Relaxed surfaces of PtZnCs2 (P-3m1)

Miller indices refer to the conventional cell with roughly a = 6.0 Å, c = 5.0 Å. A slab's termination, or an adsorbate's site, needn't be the most stable one. Unless it was free, the lattice is the bulk crystal's, which may come from another functional.

A (10-10) slab (6 Cs, 3 Pt and 3 Zn atoms), relaxed in r2SCAN+rVV10:
12
Lattice="4.8716 0 0 0 5.9112 0 0 0 30.0313" pbc="T T F"
Cs 0.369 2.956 8.037
Zn 2.474 0 9.696
Pt 0.037 0 9.934
Cs 3.727 2.956 11.613
Cs 1.003 0 13.275
Pt 0 2.956 15.016
Zn 2.436 2.956 15.016
Cs 3.869 0 16.756
Cs 1.145 2.956 18.418
Pt 4.835 0 20.097
Zn 2.398 0 20.335
Cs 4.503 2.956 21.994

A (21-30) slab (14 Cs, 7 Pt and 7 Zn atoms), relaxed in r2SCAN+rVV10:
28
Lattice="4.8716 0 0 0 15.6395 0 0 0 29.2792" pbc="T T F"
Cs 0.113 3.674 8.196
Zn 2.259 0.442 8.971
Cs 4.302 12.776 9.014
Pt 4.696 0.4 9.184
Cs 0.173 8.666 9.838
Zn 2.383 5.662 10.791
Pt 4.819 5.618 11.086
Cs 3.775 2.402 11.671
Zn 2.294 11.085 12.123
Cs 1.04 14.589 12.067
Pt 4.73 11.147 12.342
Cs 3.73 7.874 13.485
Cs 1.172 4.614 14.226
Pt 0 1.117 14.64
Zn 2.436 1.117 14.64
Cs 3.699 13.26 15.053
Cs 1.141 10 15.795
Pt 0.142 6.727 16.937
Cs 3.832 3.285 17.212
Zn 2.578 6.789 17.156
Cs 1.097 15.472 17.608
Pt 0.053 12.256 18.193
Zn 2.489 12.212 18.489
Cs 4.699 9.208 19.441
Pt 0.175 1.834 20.095
Zn 2.613 1.792 20.309
Cs 0.57 5.098 20.265
Cs 4.758 14.2 21.084

A (11-20) slab (10 Cs, 5 Pt and 5 Zn atoms), relaxed in r2SCAN+rVV10:
20
Lattice="4.8716 0 0 0 10.2384 0 0 0 28.2023" pbc="T T F"
Cs 4.504 1.98 7.92
Cs 0.368 8.258 7.92
Zn 2.436 5.119 8.416
Pt 0 5.119 8.618
Zn 2.436 0 10.738
Pt 0 0 10.975
Cs 1.06 3.349 11.291
Cs 3.811 6.889 11.291
Cs 3.734 1.628 14.101
Pt 0 5.119 14.101
Zn 2.436 5.119 14.101
Cs 1.137 8.611 14.101
Cs 1.06 3.349 16.911
Cs 3.811 6.889 16.911
Pt 0 0 17.227
Zn 2.436 0 17.465
Pt 0 5.119 19.584
Zn 2.436 5.119 19.787
Cs 4.504 1.98 20.283
Cs 0.368 8.258 20.283
